Relaxed structures from a DFT study of these cases:
- the reaction Hf(NMe2)4 → Hf(NMe2)3* + NMe2* (Hf(NMe2)4 = tetrakis(dimethylamido)hafnium) on bare Pt(111)
- the reaction Hf(NMe2)4 → C8H23HfN4* + H* (by C-H scission; Hf(NMe2)4 = tetrakis(dimethylamido)hafnium) on bare Pt(111)
- tetrakis(dimethylamido)hafnium adsorbed on bare Pt(111)

They can include metastable forms and reference structures, such as a clean host or a free molecule. Learned potentials proposed many of the starting structures, and made any amorphous part.

A slab (C8H24HfN4Pt64), relaxed in r2SCAN+rVV10 with the first 32 atoms held:
101
Lattice="11.1024 0 0 -5.5512 9.615 0 0 0 30" pbc="T T F"
Pt 0 1.602 6
Pt 2.776 1.602 6
Pt 5.551 1.602 6
Pt 8.327 1.602 6
Pt -1.388 4.006 6
Pt 1.388 4.006 6
Pt 4.163 4.006 6
Pt 6.939 4.006 6
Pt -2.776 6.41 6
Pt 0 6.41 6
Pt 2.776 6.41 6
Pt 5.551 6.41 6
Pt -4.163 8.814 6
Pt -1.388 8.814 6
Pt 1.388 8.814 6
Pt 4.163 8.814 6
Pt 1.388 0.801 8.266
Pt 4.163 0.801 8.266
Pt 6.939 0.801 8.266
Pt 9.715 0.801 8.266
Pt 0 3.205 8.266
Pt 2.776 3.205 8.266
Pt 5.551 3.205 8.266
Pt 8.327 3.205 8.266
Pt -1.388 5.609 8.266
Pt 1.388 5.609 8.266
Pt 4.163 5.609 8.266
Pt 6.939 5.609 8.266
Pt -2.776 8.012 8.266
Pt 0 8.012 8.266
Pt 2.776 8.012 8.266
Pt 5.551 8.012 8.266
Pt -1.376 2.396 10.469
Pt 1.388 2.413 10.491
Pt 4.152 2.396 10.469
Pt 6.939 2.397 10.485
Pt -2.769 4.811 10.486
Pt 0.018 4.849 10.542
Pt 2.758 4.849 10.542
Pt 5.545 4.812 10.486
Pt -4.163 7.223 10.472
Pt -1.344 7.203 10.544
Pt 4.119 7.203 10.545
Pt -2.766 9.608 10.491
Pt 0.029 9.577 10.543
Pt 2.747 9.577 10.543
Pt 5.542 9.608 10.491
Pt 1.388 7.213 10.842
Pt 5.533 1.629 12.733
Pt 8.345 1.628 12.733
Pt -1.404 3.97 12.734
Pt 4.18 3.97 12.734
Pt -2.814 6.41 12.745
Pt 5.591 6.41 12.746
Pt 0.007 1.594 12.788
Pt 2.769 1.594 12.788
Pt 1.388 3.949 12.781
Pt 6.939 4.004 12.776
Pt -4.163 8.818 12.79
Pt -1.433 8.836 12.782
Pt 4.209 8.837 12.782
Pt -0.071 6.364 13.079
Pt 2.849 6.366 13.079
Pt 1.388 8.873 13.098
H 5.745 1.507 15.201
H 8.099 1.526 15.218
H -1.408 4.255 15.179
H 4.221 4.275 15.173
N -0.449 6.141 15.194
N 3.231 6.144 15.196
N 1.385 9.373 15.238
H 4.83 0.009 15.332
H 9.038 0.041 15.324
H -2.552 6.357 15.347
H 5.33 6.401 15.335
H -1.666 7.875 15.343
H 0.344 4.178 15.358
H 2.47 4.167 15.356
Hf 1.389 7.233 15.355
H 4.414 7.9 15.353
C -0.54 4.747 15.646
C 3.345 4.751 15.643
C 5.743 0.505 15.658
C 8.119 0.518 15.661
C -1.635 6.847 15.704
C 4.406 6.868 15.704
H 5.734 0.621 16.748
H -0.673 4.724 16.734
H 3.482 4.726 16.731
H 8.133 0.619 16.753
H -1.616 6.834 16.802
H 4.395 6.844 16.802
H 1.412 5.137 17.4
N 1.39 7.256 17.434
H 1.367 9.286 17.996
C 1.403 5.969 18.105
C 1.376 8.294 18.438
H 0.519 5.84 18.75
H 2.289 5.86 18.751
H 0.492 8.211 19.09
H 2.26 8.229 19.094

A slab (C8H24HfN4Pt64), relaxed in r2SCAN+rVV10 with the first 32 atoms held:
101
Lattice="11.1024 0 0 -5.5512 9.615 0 0 0 30" pbc="T T F"
Pt 0 1.602 6
Pt 2.776 1.602 6
Pt 5.551 1.602 6
Pt 8.327 1.602 6
Pt -1.388 4.006 6
Pt 1.388 4.006 6
Pt 4.163 4.006 6
Pt 6.939 4.006 6
Pt -2.776 6.41 6
Pt 0 6.41 6
Pt 2.776 6.41 6
Pt 5.551 6.41 6
Pt -4.163 8.814 6
Pt -1.388 8.814 6
Pt 1.388 8.814 6
Pt 4.163 8.814 6
Pt 1.388 0.801 8.266
Pt 4.163 0.801 8.266
Pt 6.939 0.801 8.266
Pt 9.715 0.801 8.266
Pt 0 3.205 8.266
Pt 2.776 3.205 8.266
Pt 5.551 3.205 8.266
Pt 8.327 3.205 8.266
Pt -1.388 5.609 8.266
Pt 1.388 5.609 8.266
Pt 4.163 5.609 8.266
Pt 6.939 5.609 8.266
Pt -2.776 8.012 8.266
Pt 0 8.012 8.266
Pt 2.776 8.012 8.266
Pt 5.551 8.012 8.266
Pt 0 -0.001 10.502
Pt 5.559 0.004 10.496
Pt 8.326 -0.001 10.49
Pt -1.381 2.418 10.502
Pt 1.388 2.408 10.495
Pt 4.166 2.404 10.502
Pt 2.783 4.811 10.498
Pt -4.147 7.209 10.502
Pt 4.164 7.208 10.491
Pt -2.772 9.612 10.495
Pt 6.948 2.433 10.553
Pt -0.008 4.828 10.552
Pt 5.581 4.8 10.554
Pt 8.32 4.802 10.568
Pt -1.375 7.193 10.553
Pt 1.36 7.195 10.557
Pt 0.01 1.599 12.783
Pt 2.777 1.602 12.79
Pt 5.549 1.595 12.777
Pt 8.355 1.578 12.771
Pt -1.365 3.983 12.846
Pt 1.403 3.983 12.771
Pt 4.157 4.006 12.776
Pt -2.784 6.44 12.849
Pt 2.8 6.416 12.783
Pt 5.549 6.446 12.774
Pt -4.16 8.82 12.784
Pt -1.396 8.837 12.769
Pt 1.406 8.829 12.782
Pt 4.171 8.816 12.796
Pt 6.948 4.008 12.999
Pt 0.012 6.417 13
N 6.999 4.049 15.089
N -0.049 6.377 15.089
H -1.131 2.174 15.203
H -3.028 8.245 15.216
H 7.79 2.089 15.257
H 4.893 4.269 15.292
H 1.14 4.633 15.297
Hf -2.077 5.211 15.261
H 5.813 5.796 15.291
H 2.056 6.163 15.301
H -0.847 8.335 15.254
H 6.027 2.186 15.415
H 0.917 8.244 15.415
C 5.824 4.755 15.622
C 1.125 5.675 15.627
C 6.973 2.692 15.654
C -0.028 7.734 15.653
C -0.839 2.465 16.216
C -3.313 7.953 16.23
H 0.253 2.341 16.283
H -4.405 8.076 16.304
N -1.229 3.831 16.507
N -2.923 6.586 16.516
H 7.078 2.762 16.745
H 5.859 4.724 16.717
H 1.086 5.706 16.722
H -0.134 7.665 16.743
H 9.804 1.756 16.922
H -2.85 8.66 16.935
C -0.791 4.19 17.844
C -3.36 6.221 17.851
H 0.276 3.963 17.977
H 7.881 5.155 18.045
H -0.93 5.255 18.043
H 6.675 6.448 17.987
H -1.338 3.626 18.616
H -2.812 6.78 18.625

A slab (C8H24HfN4Pt64), relaxed in r2SCAN+rVV10 with the first 32 atoms held:
101
Lattice="11.1024 0 0 -5.5512 9.615 0 0 0 30" pbc="T T F"
Pt 0 1.602 6
Pt 2.776 1.602 6
Pt 5.551 1.602 6
Pt 8.327 1.602 6
Pt -1.388 4.006 6
Pt 1.388 4.006 6
Pt 4.163 4.006 6
Pt 6.939 4.006 6
Pt -2.776 6.41 6
Pt 0 6.41 6
Pt 2.776 6.41 6
Pt 5.551 6.41 6
Pt -4.163 8.814 6
Pt -1.388 8.814 6
Pt 1.388 8.814 6
Pt 4.163 8.814 6
Pt 1.388 0.801 8.266
Pt 4.163 0.801 8.266
Pt 6.939 0.801 8.266
Pt 9.715 0.801 8.266
Pt 0 3.205 8.266
Pt 2.776 3.205 8.266
Pt 5.551 3.205 8.266
Pt 8.327 3.205 8.266
Pt -1.388 5.609 8.266
Pt 1.388 5.609 8.266
Pt 4.163 5.609 8.266
Pt 6.939 5.609 8.266
Pt -2.776 8.012 8.266
Pt 0 8.012 8.266
Pt 2.776 8.012 8.266
Pt 5.551 8.012 8.266
Pt 8.329 0.004 10.469
Pt 1.396 2.397 10.489
Pt 4.159 2.396 10.491
Pt 6.943 2.401 10.472
Pt 9.712 2.4 10.469
Pt -0.002 4.816 10.49
Pt 2.778 4.806 10.494
Pt 5.556 4.815 10.491
Pt -2.776 4.857 10.523
Pt 1.38 7.208 10.49
Pt 4.174 7.207 10.49
Pt -5.505 9.588 10.524
Pt -0.043 9.591 10.523
Pt -4.132 7.23 10.665
Pt -1.419 7.229 10.667
Pt -2.777 9.578 10.665
Pt -0.019 1.633 12.733
Pt 5.578 1.635 12.744
Pt -1.369 3.967 12.735
Pt 6.924 3.967 12.744
Pt 1.431 8.817 12.736
Pt 4.127 8.816 12.733
Pt 2.78 1.649 12.792
Pt 8.329 1.601 12.79
Pt 1.4 4.008 12.784
Pt 4.161 4.008 12.786
Pt 0.048 6.382 12.794
Pt 2.78 6.399 12.784
Pt 5.513 6.383 12.792
Pt -2.769 6.306 13.062
Pt -4.237 8.856 13.08
Pt -1.295 8.86 13.062
H -0.021 1.382 15.19
H -1.632 4.108 15.162
N -2.772 5.891 15.185
H 1.175 8.966 15.166
H 4.342 8.951 15.197
N -4.648 9.092 15.233
N -0.938 9.07 15.185
H 1.732 1.429 15.341
H 3.707 1.37 15.337
H 5.464 1.391 15.336
H 7.07 4.193 15.332
H 6.219 5.729 15.342
H 5.171 7.404 15.332
Hf -2.799 8.025 15.336
H -0.678 5.577 15.36
H 0.373 7.408 15.362
C -1.62 5.102 15.637
C 0.318 8.461 15.64
C 4.586 0.835 15.695
C 0.845 0.883 15.655
C 7.12 5.229 15.696
C 5.206 8.443 15.655
H 0.736 0.945 16.744
H -1.675 4.967 16.724
H 5.103 8.498 16.745
H 0.405 8.577 16.726
H 4.592 0.81 16.793
H 7.147 5.232 16.793
H -0.98 6.968 17.389
N -2.813 8.031 17.416
H -4.567 9.053 17.98
C -1.703 7.384 18.091
C -3.712 8.549 18.421
H -2.047 6.557 18.733
H -1.159 8.087 18.742
H -4.096 7.746 19.069
H -3.204 9.271 19.081

A slab (C8H24HfN4Pt64), relaxed in r2SCAN+rVV10 with the first 32 atoms held:
101
Lattice="11.1024 0 0 -5.5512 9.615 0 0 0 30" pbc="T T F"
Pt 0 1.602 6
Pt 2.776 1.602 6
Pt 5.551 1.602 6
Pt 8.327 1.602 6
Pt -1.388 4.006 6
Pt 1.388 4.006 6
Pt 4.163 4.006 6
Pt 6.939 4.006 6
Pt -2.776 6.41 6
Pt 0 6.41 6
Pt 2.776 6.41 6
Pt 5.551 6.41 6
Pt -4.163 8.814 6
Pt -1.388 8.814 6
Pt 1.388 8.814 6
Pt 4.163 8.814 6
Pt 1.388 0.801 8.266
Pt 4.163 0.801 8.266
Pt 6.939 0.801 8.266
Pt 9.715 0.801 8.266
Pt 0 3.205 8.266
Pt 2.776 3.205 8.266
Pt 5.551 3.205 8.266
Pt 8.327 3.205 8.266
Pt -1.388 5.609 8.266
Pt 1.388 5.609 8.266
Pt 4.163 5.609 8.266
Pt 6.939 5.609 8.266
Pt -2.776 8.012 8.266
Pt 0 8.012 8.266
Pt 2.776 8.012 8.266
Pt 5.551 8.012 8.266
Pt 2.786 0.009 10.477
Pt 11.077 0.011 10.528
Pt -1.393 2.411 10.488
Pt 1.41 2.422 10.484
Pt 4.177 2.408 10.479
Pt 6.931 2.417 10.482
Pt -2.783 4.821 10.498
Pt 0.005 4.813 10.486
Pt 2.775 4.848 10.502
Pt 5.54 4.854 10.534
Pt -1.397 7.223 10.488
Pt 1.414 7.232 10.548
Pt 6.897 7.215 10.563
Pt 0.047 9.598 10.556
Pt 2.776 9.588 10.627
Pt 4.174 7.244 10.655
Pt 0.052 1.715 12.748
Pt 4.138 3.985 12.733
Pt -0.026 6.4 12.734
Pt 2.795 1.622 12.791
Pt 5.552 1.628 12.782
Pt 8.305 1.692 12.753
Pt -1.395 4.048 12.786
Pt 1.389 4.025 12.803
Pt 6.935 4.026 12.779
Pt -2.777 6.431 12.777
Pt -1.392 8.836 12.784
Pt -4.101 8.864 12.75
Pt 2.732 6.365 12.903
Pt 5.52 6.401 13.027
Pt 1.37 8.798 13.035
Pt 4.253 9.005 12.997
H 8.413 1.118 15.147
N 5.359 6.236 15.126
N 1.322 8.553 15.13
H 5.399 4.104 15.186
H 3.777 4.793 15.241
H 0.866 6.46 15.24
H -0.544 7.52 15.193
Hf 3.386 7.468 15.167
H -4.644 8.654 15.156
N 4.457 9.343 15.16
H 0.726 0.766 15.415
H 6.644 1.049 15.37
H 9.999 1.824 15.413
H -3.8 7.094 15.351
C 9.366 0.96 15.641
C 4.809 4.941 15.583
C 0.478 7.427 15.585
C -5.259 9.402 15.645
H 5.203 0.105 15.694
H 7.207 5.376 15.684
C 6.294 0.116 15.802
C 6.671 6.327 15.791
H 9.215 0.909 16.729
H 4.832 4.915 16.677
H 0.447 7.43 16.68
H -5.232 9.25 16.733
H 2.027 5.067 16.765
H 6.547 0.084 16.871
H 6.524 6.535 16.86
N 3.04 6.881 17.111
C 2.366 5.697 17.591
H 3.984 8.613 17.85
H 3.024 5.084 18.226
H 1.482 5.95 18.197
C 3.474 7.714 18.211
H 2.628 8.045 18.834
H 4.176 7.184 18.874

A slab (C8H24HfN4Pt64), relaxed in r2SCAN+rVV10 with the first 32 atoms held:
101
Lattice="11.1024 0 0 -5.5512 9.615 0 0 0 30" pbc="T T F"
Pt 0 1.602 6
Pt 2.776 1.602 6
Pt 5.551 1.602 6
Pt 8.327 1.602 6
Pt -1.388 4.006 6
Pt 1.388 4.006 6
Pt 4.163 4.006 6
Pt 6.939 4.006 6
Pt -2.776 6.41 6
Pt 0 6.41 6
Pt 2.776 6.41 6
Pt 5.551 6.41 6
Pt -4.163 8.814 6
Pt -1.388 8.814 6
Pt 1.388 8.814 6
Pt 4.163 8.814 6
Pt 1.388 0.801 8.266
Pt 4.163 0.801 8.266
Pt 6.939 0.801 8.266
Pt 9.715 0.801 8.266
Pt 0 3.205 8.266
Pt 2.776 3.205 8.266
Pt 5.551 3.205 8.266
Pt 8.327 3.205 8.266
Pt -1.388 5.609 8.266
Pt 1.388 5.609 8.266
Pt 4.163 5.609 8.266
Pt 6.939 5.609 8.266
Pt -2.776 8.012 8.266
Pt 0 8.012 8.266
Pt 2.776 8.012 8.266
Pt 5.551 8.012 8.266
Pt 2.771 0 10.505
Pt 5.551 0 10.491
Pt 8.33 0 10.505
Pt -1.389 2.404 10.496
Pt 1.388 2.404 10.498
Pt 4.158 2.41 10.499
Pt 6.943 2.411 10.5
Pt 0 4.807 10.502
Pt 5.551 4.813 10.51
Pt -1.401 7.212 10.526
Pt 1.402 7.21 10.527
Pt 5.549 9.596 10.491
Pt -2.774 4.836 10.559
Pt 2.773 4.835 10.558
Pt -4.144 7.192 10.574
Pt 4.143 7.192 10.575
Pt -0.001 1.589 12.786
Pt 2.776 1.602 12.794
Pt 5.549 1.608 12.783
Pt 8.323 1.602 12.792
Pt -1.381 3.97 12.784
Pt 1.376 3.965 12.784
Pt 4.169 3.994 12.781
Pt 6.932 3.995 12.784
Pt -0.004 6.406 12.762
Pt 5.55 6.404 12.823
Pt -4.177 8.825 12.785
Pt -1.383 8.841 12.78
Pt 1.381 8.836 12.778
Pt 4.17 8.824 12.788
Pt -2.738 6.414 13.022
Pt 2.733 6.405 13.023
N 2.395 6.398 15.099
N -2.395 6.453 15.097
H -0.704 3.387 15.17
H 0.771 9.52 15.159
H 2.484 4.288 15.305
H 8.39 4.366 15.301
Hf 0.002 6.448 15.343
H 2.742 8.482 15.295
H -2.509 8.563 15.304
H 4.056 5.112 15.438
H -4.074 7.722 15.417
H 6.947 5.358 15.573
H 4.173 7.47 15.566
C 2.987 5.18 15.681
C 8.032 5.303 15.725
C 3.088 7.541 15.72
C -3.008 7.665 15.672
H 5.059 0.521 16.225
C -0.327 3.453 16.197
C 0.373 9.459 16.178
H 0.554 2.796 16.257
N 0.01 4.82 16.549
N -0.005 8.1 16.515
H 2.883 5.22 16.772
H -2.859 5.312 16.803
H 2.881 7.539 16.799
H -2.919 7.624 16.764
H 6.693 0.228 16.866
H -1.099 3.047 16.868
C 0.509 4.876 17.911
C -0.539 8.052 17.864
H -1.338 8.796 17.991
H 1.31 4.138 18.062
H -0.964 7.073 18.096
H 0.92 5.859 18.151
H -0.282 4.65 18.642
H 0.235 8.274 18.615

A slab (C8H24HfN4Pt64), relaxed in r2SCAN+rVV10 with the first 32 atoms held:
101
Lattice="11.1024 0 0 -5.5512 9.615 0 0 0 30" pbc="T T F"
Pt 0 1.602 6
Pt 2.776 1.602 6
Pt 5.551 1.602 6
Pt 8.327 1.602 6
Pt -1.388 4.006 6
Pt 1.388 4.006 6
Pt 4.163 4.006 6
Pt 6.939 4.006 6
Pt -2.776 6.41 6
Pt 0 6.41 6
Pt 2.776 6.41 6
Pt 5.551 6.41 6
Pt -4.163 8.814 6
Pt -1.388 8.814 6
Pt 1.388 8.814 6
Pt 4.163 8.814 6
Pt 1.388 0.801 8.266
Pt 4.163 0.801 8.266
Pt 6.939 0.801 8.266
Pt 9.715 0.801 8.266
Pt 0 3.205 8.266
Pt 2.776 3.205 8.266
Pt 5.551 3.205 8.266
Pt 8.327 3.205 8.266
Pt -1.388 5.609 8.266
Pt 1.388 5.609 8.266
Pt 4.163 5.609 8.266
Pt 6.939 5.609 8.266
Pt -2.776 8.012 8.266
Pt 0 8.012 8.266
Pt 2.776 8.012 8.266
Pt 5.551 8.012 8.266
Pt 2.765 0.005 10.508
Pt 5.544 0.01 10.49
Pt 8.315 0.006 10.479
Pt 11.095 0.008 10.515
Pt -1.38 2.421 10.505
Pt 1.377 2.414 10.511
Pt 4.14 2.403 10.506
Pt 6.934 2.435 10.542
Pt -0.027 4.839 10.548
Pt 2.769 4.82 10.487
Pt -4.154 7.226 10.51
Pt 1.348 7.206 10.549
Pt 4.155 7.213 10.481
Pt 5.583 4.796 10.575
Pt 8.301 4.804 10.574
Pt -1.387 7.197 10.56
Pt 8.323 1.6 12.75
Pt -0.058 1.636 12.827
Pt 2.781 1.637 12.84
Pt 5.517 1.603 12.772
Pt -1.396 4.003 12.845
Pt 1.362 4.033 12.768
Pt 4.079 4.026 12.763
Pt 2.769 6.443 12.775
Pt 5.505 6.496 12.765
Pt -4.185 8.8 12.828
Pt -1.404 8.841 12.77
Pt 4.117 8.83 12.789
Pt 1.377 8.86 12.779
Pt -2.801 6.447 12.86
Pt -0.003 6.452 13.013
Pt 6.849 4.05 13.058
H 1.386 0.825 13.693
C 6.12 4.403 15.062
N 0.046 6.469 15.115
N 7.346 3.855 15.238
H 6.034 5.482 15.163
H 8.215 1.937 15.336
H -0.597 2.297 15.285
H 5.239 3.811 15.309
H 1.333 4.793 15.298
Hf -1.849 5.205 15.261
H 2.161 6.369 15.3
H -2.939 8.276 15.313
H -0.846 8.387 15.276
H 0.922 8.384 15.407
H 6.444 1.946 15.478
C 1.262 5.829 15.636
C 7.362 2.482 15.745
C 0.007 7.831 15.667
H -4.45 7.927 16.142
C -3.354 7.861 16.233
C -0.408 2.608 16.318
N -2.927 6.491 16.434
H 0.683 2.601 16.463
N -0.967 3.918 16.582
H 1.231 5.85 16.732
H 7.469 2.529 16.834
H -0.076 7.766 16.76
H -0.835 1.845 16.988
H -3.052 8.502 17.076
H 6.434 5.989 17.522
C 7.531 5.939 17.613
H 7.8 4.892 17.768
C -0.699 4.312 17.953
H -1.003 5.344 18.139
H 0.374 4.233 18.181
H -3.296 6.495 18.521
H -1.226 3.666 18.673

A slab (C8H24HfN4Pt64), relaxed in r2SCAN+rVV10 with the first 32 atoms held:
101
Lattice="11.1024 0 0 -5.5512 9.615 0 0 0 30" pbc="T T F"
Pt 0 1.602 6
Pt 2.776 1.602 6
Pt 5.551 1.602 6
Pt 8.327 1.602 6
Pt -1.388 4.006 6
Pt 1.388 4.006 6
Pt 4.163 4.006 6
Pt 6.939 4.006 6
Pt -2.776 6.41 6
Pt 0 6.41 6
Pt 2.776 6.41 6
Pt 5.551 6.41 6
Pt -4.163 8.814 6
Pt -1.388 8.814 6
Pt 1.388 8.814 6
Pt 4.163 8.814 6
Pt 1.388 0.801 8.266
Pt 4.163 0.801 8.266
Pt 6.939 0.801 8.266
Pt 9.715 0.801 8.266
Pt 0 3.205 8.266
Pt 2.776 3.205 8.266
Pt 5.551 3.205 8.266
Pt 8.327 3.205 8.266
Pt -1.388 5.609 8.266
Pt 1.388 5.609 8.266
Pt 4.163 5.609 8.266
Pt 6.939 5.609 8.266
Pt -2.776 8.012 8.266
Pt 0 8.012 8.266
Pt 2.776 8.012 8.266
Pt 5.551 8.012 8.266
Pt 8.357 0.009 10.494
Pt 1.378 2.413 10.471
Pt 4.188 2.4 10.51
Pt 9.698 2.419 10.5
Pt -0.013 4.826 10.499
Pt 2.785 4.805 10.498
Pt 5.579 4.802 10.508
Pt 1.396 7.195 10.486
Pt 4.187 7.208 10.499
Pt -5.531 9.612 10.494
Pt -2.754 9.601 10.52
Pt 0.006 9.596 10.514
Pt 6.907 2.366 10.584
Pt -2.766 4.826 10.568
Pt -4.127 7.192 10.556
Pt -1.406 7.249 10.701
Pt 2.729 1.644 12.688
Pt 1.519 8.761 12.716
Pt 0.018 1.588 12.78
Pt 8.389 1.604 12.835
Pt -1.313 3.98 12.815
Pt 1.421 4.008 12.788
Pt 4.179 4.014 12.785
Pt 6.916 3.968 12.84
Pt 0.106 6.36 12.826
Pt 2.837 6.391 12.803
Pt 5.569 6.394 12.785
Pt -4.143 8.819 12.783
Pt 4.226 8.804 12.798
Pt 5.602 1.57 12.918
Pt -1.265 8.793 12.961
Pt -2.711 6.423 13.056
N 4.896 0.456 14.551
H 2.984 1.378 14.798
H 1.228 9.143 14.924
Hf 8.189 4.123 15.136
N -2.813 6.286 15.18
H 6.211 6.667 15.306
C 3.847 1.039 15.393
H 5.125 4.559 15.419
H -0.704 6.329 15.377
C 5.974 0.043 15.464
H 10.242 1.218 15.507
H 0.738 3.022 15.531
H -3.867 8.091 15.515
C -3.955 7.021 15.741
H -1.519 7.851 15.715
C -1.592 6.77 15.836
H 6.384 0.939 15.944
H 8.556 1.519 15.925
H 4.251 1.896 15.937
N -1.302 3.231 16.005
H 3.489 0.291 16.112
H 0.271 4.629 16.081
C 9.588 1.802 16.175
C 0.085 3.567 16.232
H 0.032 8.991 16.239
C 5.385 4.324 16.457
N 6.752 3.844 16.57
H 4.671 3.571 16.816
H 7.123 6.877 16.829
H -1.625 6.529 16.908
H 5.222 5.224 17.069
H 9.777 1.49 17.214
H 0.39 3.302 17.256
C 6.991 3.327 17.906
H 8.028 3.012 18.023
H 6.337 2.469 18.126
H 6.781 4.091 18.669
